Relaxed structures: amorphous In38Ga29Si18Sn15 oxide

A learned potential made each cell by melting and quenching, and DFT then relaxed it at 0 K.

A cell of the glass, with its volume free (Ga11In15O65Si7Sn6), relaxed in r2SCAN+rVV10:
104
Lattice="10.927 0 0 0 10.927 0 0 0 10.927" pbc="T T T"
O 1.208 2.454 0.005
O 9.148 2.9 0.308
O 5.809 4.075 0.262
In 7.74 8.607 0.32
O 3.526 6.342 0.383
O 0.528 10.476 0.421
In 1.831 4.408 0.482
In 4.644 10.237 0.516
Ga 5.311 5.819 0.665
In 10.564 1.423 0.806
Ga 7.569 3.776 0.885
In 4.731 2.414 1.196
O 8.436 5.346 1.248
O 1.075 6.571 1.204
O 9.616 8.101 1.203
O 9.023 0.088 1.493
Ga 2.709 7.714 1.627
O 4.412 8.539 1.782
O 3.325 3.733 1.903
O 3.555 0.602 1.96
O 6.736 2.447 2.062
Ga 7.567 0.766 2.331
O 7.265 8.03 2.31
In 10.578 9.698 2.268
O 6.09 10.626 2.298
O 0.704 4.321 2.471
O 5.334 5.82 2.496
Si 0.859 5.917 2.715
O 1.676 9.02 2.715
O 0.511 0.997 2.766
In 8.637 6.55 2.834
O 2.383 6.208 3.28
Sn 5.793 8.911 3.272
Sn 2.656 10.622 3.425
Ga 3.084 4.489 3.543
O 10.674 6.783 3.466
O 8.117 1.297 4.044
Si 5.7 5.569 4.019
In 0.274 2.507 4.096
O 7.121 4.754 4.191
O 4.129 9.402 4.314
O 10.012 9.599 4.255
In 6.677 2.663 4.645
O 4.563 4.596 4.687
O 5.766 7.091 4.686
O 2.151 3.432 4.816
O 10.199 4.17 4.844
O 6.983 9.409 4.902
O 4.856 1.814 5.015
O 8.649 6.804 4.981
O 1.988 0.451 5.081
In 10.52 7.902 5.309
In 8.596 10.657 5.356
Ga 4.217 8.368 5.846
In 8.591 4.844 6.034
O 3.164 6.945 6.061
Sn 7.273 7.795 6.106
Sn 3.636 2.794 6.158
O 0.24 2.143 6.305
O 0.615 6.372 6.4
O 7.26 3.331 6.544
In 0.71 4.275 6.484
O 1.251 8.733 6.49
O 8.983 8.816 6.759
O 8.723 1.098 6.851
Si 1.876 7.258 6.966
O 3.67 9.79 7.013
Sn 1.898 10.669 6.964
O 5.622 8.224 7.098
O 2.754 4.356 7.248
O 7.411 6.191 7.286
Si 10.215 1.347 7.37
O 10.853 10.746 7.444
O 2.754 1.559 7.486
O 9.932 4.519 7.658
O 4.924 3.404 7.897
O 6.467 10.787 8.022
Ga 5.099 9.657 8.168
Ga 6.748 3.13 8.291
Ga 9.635 9.269 8.429
Si 3.847 4.523 8.511
O 2.116 7.091 8.542
O 10.399 2.009 8.842
O 4.571 5.911 8.827
Ga 7.349 6.294 9.125
O 2.005 10.62 9.14
O 7.753 4.446 9.343
Si 7.316 0.24 9.353
O 0.169 8.684 9.426
O 8.816 10.549 9.395
O 7.241 1.851 9.493
Sn 9.713 3.757 9.487
O 8.724 7.618 9.456
In 2.597 1.727 9.595
Ga 3.562 7.335 9.668
O 4.562 8.907 9.718
O 3.126 3.843 9.796
O 0.135 5.049 10.177
Si 1.27 9.634 10.201
O 4.401 1.179 10.467
O 6.447 6.938 10.609
In 10.487 6.97 10.603
O 6.681 10.326 10.649
O 2.321 8.622 10.889

A cell of the glass, with its volume free (Ga11In15O65Si7Sn6), relaxed in r2SCAN+rVV10:
104
Lattice="10.996 0 0 0 10.996 0 0 0 10.996" pbc="T T T"
O 1.328 5.546 0.072
Si 5.731 10.176 0.056
O 2.376 0.294 0.343
In 10.211 6.225 0.349
O 6.041 8.639 0.419
Si 2.141 9.712 0.581
O 9.277 10.526 0.599
Ga 0.938 3.84 0.789
O 0.611 9.406 1.002
O 6.617 6.423 1.343
O 5.19 10.993 1.323
O 6.397 3.427 1.49
O 10.325 4.28 1.552
In 4.543 7.509 1.681
O 3.171 9.133 1.666
Si 10.498 10.447 1.65
In 4.855 2.072 1.802
O 0.271 0.877 1.889
In 8.597 3.122 1.958
O 2.068 3.366 2.203
O 9.611 7.02 2.153
O 4.14 5.608 2.362
Ga 1.626 1.658 2.836
Sn 6.051 4.936 2.76
In 7.775 7.782 2.82
O 8.693 1.358 3.003
O 6.72 9.537 3.005
O 3.354 1.12 3.125
O 10.002 9.872 3.088
In 4.498 10.313 3.237
O 1.509 6.483 3.44
Ga 7.44 0.125 3.517
O 5.943 1.224 3.479
O 7.902 4.419 3.499
In 2.774 4.73 3.692
O 4.355 8.282 3.727
O 4.667 3.628 3.875
O 6.411 6.529 3.941
In 10.471 6.575 4.078
Ga 2.627 7.778 4.175
O 0.58 1.957 4.322
In 10.067 0.52 4.391
O 1.927 9.371 4.748
O 8.772 7.665 4.755
Sn 5.091 2.095 5.099
O 4.73 0.036 5.33
O 10.125 4.731 5.312
O 8.148 10.75 5.255
O 3.366 6.616 5.519
Ga 0.255 3.232 5.615
O 1.907 4.229 5.573
In 8.018 4.66 5.596
In 5.388 7.101 5.624
O 6.928 2.697 5.698
O 0.436 7.532 5.836
Ga 8.303 9.008 5.926
O 6.376 8.907 6.013
Si 0.966 9.096 6.019
O 10.805 10.275 6.048
O 9.605 1.74 6.172
O 6.277 5.403 6.461
Si 5.398 10.131 6.524
In 1.733 6.111 6.75
O 4.348 2.755 6.845
O 0.873 2.124 7.072
Sn 7.798 1.731 7.171
O 4.162 9.405 7.226
O 6.221 0.25 7.407
O 1.596 9.147 7.487
Sn 10.697 0.634 7.608
O 9.137 6.365 7.567
O 8.87 8.946 7.688
In 2.451 3.122 7.792
O 8.628 3.667 7.763
In 5.46 4.352 8.008
O 0.817 4.723 7.987
Ga 10.02 4.878 8.197
O 2.599 6.918 8.474
O 5.617 7.425 8.531
O 8.913 0.839 8.573
Si 9.127 7.625 8.595
O 6.555 2.571 8.669
O 2.976 1.282 8.835
O 3.586 4.416 8.94
Sn 3.911 8.398 8.914
In 5.103 1.116 9.05
Ga 0.735 9.063 9.104
O 0.24 10.804 9.277
O 10.612 7.647 9.389
Ga 7.96 3.716 9.688
O 6.558 4.939 9.722
O 4.599 10.114 9.849
Ga 2.773 5.768 9.942
O 9.501 4.841 9.975
O 8.246 7.443 9.964
O 2.269 8.89 10.156
O 6.794 0.141 10.292
Sn 6.381 6.839 10.304
Ga 8.567 0.662 10.415
Si 2.637 1.592 10.416
O 1.439 2.671 10.452
O 4.168 6.858 10.665
O 4.124 2.16 10.855
O 8.51 2.435 10.917

A cell of the glass, with its volume free (Ga12In14O63Si7Sn5), relaxed in r2SCAN+rVV10:
101
Lattice="10.9359 0 0 0 10.9359 0 0 0 10.9359" pbc="T T T"
O 9.912 1.276 0.317
Ga 6.345 8.723 0.253
O 4.307 4.476 0.657
O 0.669 7.349 0.671
O 1.579 10.836 0.663
In 9.613 7.205 0.795
Si 3.091 0.453 0.897
O 6.268 1.201 1.064
O 2.964 2.133 1.091
In 0.7 2.408 1.171
O 7.844 8.152 1.277
In 8.144 2.059 1.541
O 8.456 5.44 1.477
O 3.335 7.058 1.49
In 10.203 10.575 1.586
Si 3.436 3.619 1.7
O 1.891 4.206 1.848
O 5.416 9.132 1.763
In 1.547 6.242 2.219
O 3.715 0.034 2.333
Ga 5.554 0.063 2.346
O 10.038 3.084 2.452
O 8.719 0.509 2.795
O 0.599 0.866 2.921
Ga 7.235 8.324 2.972
O 10.685 9.076 2.999
O 10.459 6.179 3.095
In 4.122 8.032 3.127
O 7.402 3.408 3.151
O 4.165 3.627 3.155
Sn 9.104 4.601 3.25
O 6.007 7.072 3.506
O 6.752 9.96 3.61
Ga 1.102 10.246 3.83
O 5.921 1.203 4.002
O 2.383 9.004 3.96
O 2.659 6.41 4.085
Ga 10.193 7.72 4.179
In 9.878 1.274 4.334
O 8.358 7.781 4.399
Sn 5.845 3.204 4.454
Si 6.738 0.056 4.844
O 8.393 5.133 5.03
In 3.245 4.596 5.089
O 5.456 5.072 5.235
Sn 6.895 6.43 5.216
O 1.283 4.097 5.285
O 0.096 10.757 5.331
O 9.818 3.028 5.406
O 4.341 8.208 5.379
O 8.102 0.516 5.583
O 4.227 2.805 5.636
O 0.237 7.751 5.712
Sn 2.306 7.763 5.655
O 5.811 10.314 5.978
O 6.887 2.874 6.29
Si 0.184 3.59 6.302
Si 5.265 8.892 6.516
Ga 8.431 3.93 6.748
O 6.484 7.745 6.699
O 2.951 6.135 6.791
O 2.177 9.239 6.958
O 10.28 4.745 7.143
In 0.137 9.747 7.128
O 0.62 2.392 7.321
Ga 7.826 1.099 7.392
In 4.975 2.375 7.503
O 7.78 5.664 7.453
O 3.29 1.225 8.009
O 8.795 2.53 8.043
O 4.781 8.962 8.019
O 3.079 3.874 8.053
O 6.235 0.759 8.232
Si 3.307 5.457 8.226
In 9.717 6.454 8.199
O 9.107 10.766 8.165
Ga 2.041 2.435 8.542
O 4.973 5.41 8.5
O 10.68 8.2 8.518
Sn 6.459 6.799 8.623
In 3.19 10.22 8.574
O 0.845 10.798 8.852
O 8.057 7.838 9.147
In 10.323 1.528 9.154
O 2.669 6.093 9.536
Ga 8.554 9.59 9.464
O 5.402 2.682 9.555
O 0.965 2.677 10.013
O 2.805 8.833 10.042
Ga 5.847 0.889 10.133
O 9.517 5.637 10.148
Ga 5.376 4.335 10.178
O 6.902 5.396 10.196
O 5.376 7.495 10.239
In 0.831 9.071 10.227
O 6.989 10.189 10.294
O 4.105 0.206 10.551
Ga 3.526 7.291 10.631
O 8.157 3.263 10.833
Si 8.29 4.831 10.874
O 9.779 9.325 10.882

A cell of the glass, with its volume free (Ga10In14O62Si7Sn6), relaxed in r2SCAN+rVV10:
99
Lattice="10.7071 0 0 0 10.7071 0 0 0 10.7071" pbc="T T T"
O 2.306 2.4 0.036
Ga 9.952 8.8 0
Sn 6.863 8.271 0.066
O 0.897 4.804 0.421
O 3.418 7.865 0.394
In 5.241 0.674 0.767
O 7.372 0.983 0.796
O 9.982 1.947 0.945
O 0.763 9.493 0.909
O 4.621 5.76 1.242
O 8.494 8.967 1.282
O 4.471 2.681 1.366
O 5.773 9.388 1.355
O 0.88 7.08 1.52
O 3.451 0.006 1.592
O 6.995 6.93 1.616
In 6.471 3.124 1.945
In 2.633 1.918 2.228
Si 0.916 8.528 2.236
Sn 0.729 5.306 2.315
Si 5.724 6.173 2.347
Ga 8.603 7.607 2.644
Sn 4.049 9.093 2.606
O 9.263 5.863 2.694
In 7.37 10.457 2.668
Ga 9.901 1.899 2.823
O 5.997 1.309 2.984
O 8.274 3.11 2.957
O 2.242 3.987 2.959
O 6.375 4.898 3.03
O 10.263 8.524 3.139
O 2.191 8.784 3.184
O 0.904 1.339 3.296
O 4.996 7.352 3.25
O 10.459 3.865 3.426
Si 8.922 4.484 3.547
O 9.004 0.474 3.653
O 7.706 8.541 4.031
O 5.239 9.742 4.134
O 1.52 6.071 4.163
O 3.287 1.451 4.298
Si 2.447 4.727 4.419
O 4.007 5.074 4.406
Ga 5.988 8.096 4.836
In 5.2 1.167 4.938
In 9.616 9.563 4.891
Ga 1.652 0.938 4.977
O 8.488 4.845 5.053
O 5.84 3.492 5.432
O 6.221 6.264 5.376
Si 5.211 4.977 5.468
O 10.183 7.635 5.722
O 0.73 10.21 5.672
O 3.173 8.59 5.815
O 2.003 4.197 5.89
In 1.51 7.458 5.905
Ga 9.108 6.21 6.177
O 6.771 1.172 6.272
O 9.702 2.406 6.308
In 7.734 3.079 6.382
O 1.514 1.817 6.676
O 5.627 8.493 6.675
Ga 0.401 3.52 6.815
O 8.931 10.133 6.834
O 4.481 5.411 6.92
O 4.301 0.092 6.964
Si 4.117 9.118 7.004
O 10.115 5.123 7.194
O 7.954 7.277 7.156
In 10.61 0.566 7.476
O 1.858 6.433 7.703
In 6.092 6.497 7.702
O 7.164 4.614 7.802
Ga 2.853 4.842 7.753
In 6.167 0.677 8.165
In 2.921 1.281 8.208
O 3.779 3.194 8.22
Sn 8.439 8.87 8.222
O 1.219 3.926 8.535
O 3.761 8.684 8.499
O 1.561 10.561 8.701
O 7.641 1.994 8.923
O 10.23 1.804 9.088
In 0.132 5.814 9.07
O 6.717 9.543 9.103
Ga 7.686 3.856 9.392
O 0.291 7.859 9.444
O 4.698 1.248 9.576
O 9.349 10.15 9.573
O 3.542 5.321 9.717
In 2.119 8.875 9.739
O 5.611 6.954 9.786
O 8.487 7.574 9.81
O 9.37 4.353 9.934
Ga 8.81 1.163 10.24
Sn 4.186 3.362 10.188
Sn 0.408 3.059 10.3
O 6.225 3.837 10.576
Si 4.199 6.539 10.581

A cell of the glass, with its volume free (Ga11In15O63Si6Sn6), relaxed in r2SCAN+rVV10:
101
Lattice="10.7618 0 0 0 10.7618 0 0 0 10.7618" pbc="T T T"
In 8.973 0.872 0.044
O 2.749 0.232 0.145
In 4.559 5.382 0.208
O 1.409 3.089 0.362
O 6.588 4.339 0.466
Si 4.141 10.173 0.479
In 5.609 2.455 0.921
O 9.352 9.483 0.882
O 1.153 8.99 1.044
O 0.152 5.509 1.142
In 1.85 6.853 1.249
O 5.101 0.447 1.278
O 8.371 6.995 1.283
O 3.935 8.849 1.388
O 10.407 1.257 1.644
O 7.654 1.555 1.73
O 3.144 4.988 1.924
O 5.434 6.294 1.936
In 1.386 0.176 2.034
Ga 2.154 3.434 1.999
In 7.437 5.328 2.046
O 6.827 9.022 2.086
O 9.016 3.955 2.436
Ga 5.248 8.061 2.396
Sn 8.758 8.607 2.612
O 2.653 1.728 2.68
In 6.56 0.144 2.843
O 5.141 3.042 2.868
O 10.465 7.42 2.941
Ga 10.385 5.168 2.972
Sn 9.204 1.965 3.101
O 2.291 7.553 3.125
O 0.934 3.903 3.356
In 4.591 4.932 3.575
O 8.642 10.591 3.65
Si 0.965 8.117 3.8
O 0.703 9.751 3.758
O 6.828 5.536 4.036
Ga 4.022 1.943 4.054
O 5.384 8.193 4.219
O 5.438 0.76 4.443
O 10.694 1.677 4.511
O 8.348 7.957 4.495
O 7.946 2.513 4.65
O 3.198 3.557 4.738
O 9.594 5.371 4.679
Ga 1.392 2.777 4.884
O 3.741 6.198 4.902
Ga 6.727 7.215 5.066
O 2.637 1.222 5.334
O 0.688 7.591 5.31
Sn 7.943 4.364 5.436
O 3.257 9.428 5.394
In 10.286 10.555 5.446
Ga 4.067 7.85 5.643
Ga 9.6 7.033 5.713
O 5.886 4.04 5.779
In 7.008 0.958 5.868
In 2.706 5.166 6.269
Si 2.754 10.659 6.277
O 0.96 4.001 6.363
O 7.862 6.23 6.407
O 8.863 0.513 6.718
O 5.611 7.339 6.66
O 9.683 8.729 6.802
O 1.21 10.283 6.827
O 6.574 10.004 7.047
Si 5.344 3.537 7.214
O 9.091 3.877 7.198
O 10.512 6.187 7.236
O 2.828 7.122 7.213
O 5.725 1.969 7.302
Si 10.563 4.566 7.442
In 0.843 8.032 7.523
O 3.812 3.967 7.604
O 3.556 0.073 7.704
Ga 8.33 9.701 7.778
Sn 6.786 6.543 8.123
O 6.313 4.436 8.222
O 1.48 1.901 8.378
In 5.917 0.321 8.722
O 7.808 8.096 8.842
O 0.53 4.442 8.92
Sn 1.866 0.126 8.976
In 3.729 7.84 9.039
O 1.942 8.896 9.089
In 2.497 3.353 9.286
O 7.96 10.651 9.347
O 8.29 5.616 9.401
O 5.387 6.711 9.523
Sn 7.624 3.72 9.57
O 4.781 9.689 9.819
O 6.616 2.015 9.877
O 10.44 7.81 9.883
O 0.035 10.56 9.889
Ga 8.721 7.234 10.235
O 9.29 2.971 10.305
O 2.82 6.383 10.28
O 4.155 3.402 10.463
Ga 10.706 4.101 10.694
Si 10.713 9.161 10.742

A cell of the glass, with its volume free (Ga12In14O63Si7Sn5), relaxed in r2SCAN+rVV10:
101
Lattice="10.7547 0 0 0 10.7547 0 0 0 10.7547" pbc="T T T"
In 8.68 0.383 0.029
O 6.513 3.017 0.182
O 1.578 1.443 0.333
O 0.755 4.582 0.272
O 1.497 9.081 0.314
Si 4.04 6.338 0.468
Ga 5.331 1.616 0.559
Ga 5.313 9.276 0.629
Ga 10.065 5.866 0.845
O 9.534 9.383 0.847
O 8.175 6.319 1.079
O 10.119 2.11 1.155
O 4.289 10.736 1.292
O 3.878 5.009 1.407
O 4.042 7.686 1.395
In 8.258 3.164 1.519
Si 0.742 1.513 1.74
Ga 0.537 8.961 1.862
O 7.811 1.058 1.973
In 2.02 4.329 1.976
O 6.304 8.63 2.038
In 8.328 8.165 2.149
O 4.774 2.189 2.24
O 9.721 4.578 2.208
O 10.388 7.275 2.179
O 0.47 0.104 2.449
O 1.516 2.446 2.846
Ga 4.866 7.764 3.125
Ga 4.586 0.487 3.164
O 7.277 3.767 3.224
In 5.191 3.942 3.272
O 1.261 5.51 3.413
O 5.763 6.05 3.397
Si 7.746 0.429 3.485
O 1.187 8.874 3.627
O 8.683 9.814 3.553
O 3.917 9.448 3.655
Sn 10.102 5.748 3.827
O 8.354 6.866 3.932
O 6.236 0.178 3.97
O 3.335 4.048 4.157
O 3.321 7.234 4.32
Si 2.62 8.72 4.379
In 10.494 10.517 4.397
O 8.581 1.41 4.54
Si 6.879 6.475 4.531
O 3.721 1.151 4.673
Sn 2.295 2.428 4.908
O 6.156 7.922 4.895
Sn 7.751 3.23 5.122
O 9.566 4.188 5.115
O 5.811 2.871 5.233
In 2.301 5.638 5.28
O 0.203 6.634 5.468
O 0.85 1.097 5.55
O 7.131 5.337 5.64
O 1.337 3.819 5.844
O 2.182 9.154 5.86
Ga 4.983 1.562 6.202
Ga 5.53 8.945 6.251
O 10.204 9.715 6.305
Ga 10.648 7.952 6.628
Ga 10.51 3.53 6.689
O 4.757 10.532 6.691
O 3.504 2.31 7.102
O 8.261 3.333 7.127
O 2.788 5.78 7.281
O 4.337 8.007 7.346
In 8.47 5.454 7.387
O 8.987 7.53 7.439
O 6.98 9.37 7.445
Sn 0.425 0.293 7.47
Ga 2.721 8.814 7.58
O 6.311 1.636 7.807
O 6.625 6.738 7.813
O 0.077 2.154 7.916
O 10.438 4.837 7.984
O 1.088 7.928 8.072
Si 7.568 8.034 8.12
In 4.59 6.094 8.281
O 2.124 10.439 8.356
Si 3.684 2.914 8.625
O 4.983 3.975 8.619
In 5.639 10.645 8.649
Sn 7.099 3.075 8.947
In 1.379 5.672 8.931
O 2.285 3.551 9.138
O 10.002 10.468 9.061
O 7.841 4.916 9.337
O 4.159 1.647 9.694
O 7.704 8.138 9.725
O 4.394 9.353 9.749
In 10.594 8.641 9.791
O 8.781 2.303 9.869
In 0.229 2.868 9.88
O 3.029 6.435 9.961
O 10.444 6.653 9.985
Ga 7.251 6.37 10.311
O 5.44 6.332 10.36
In 2.776 10.614 10.418
O 6.524 0.08 10.582
